Relaxed crystal structures

Cd2PoTe (I-42d), relaxed in r2SCAN+rVV10:
{"group": "I-42d", "cell": {"a": 6.612, "c": 13.211}, "sites": [["Te", "4a", 0, 0, 0], ["Po", "4b", 0, 0, 0.5], ["Cd", "8d", 0.2403, 0.25, 0.125]]}

BaCdTe2 (I-42d), relaxed in r2SCAN+rVV10:
{"group": "I-42d", "cell": {"a": 8.233, "c": 8.725}, "sites": [["Ba", "4a", 0, 0, 0], ["Cd", "4b", 0, 0, 0.5], ["Te", "8d", 0.308, 0.25, 0.125]]}

NaTlTe2 (I-42d), relaxed in r2SCAN:
{"group": "I-42d", "cell": {"a": 7.23, "c": 12.26}, "sites": [["Na", "4a", 0, 0, 0], ["Tl", "4b", 0, 0, 0.5], ["Te", "8d", 0.2764, 0.25, 0.125]]}

LiScTe2 (I-42d), relaxed in r2SCAN+rVV10:
{"group": "I-42d", "cell": {"a": 6.47, "c": 12.718}, "sites": [["Li", "4a", 0, 0, 0], ["Sc", "4b", 0, 0, 0.5], ["Te", "8d", 0.2506, 0.25, 0.125]]}
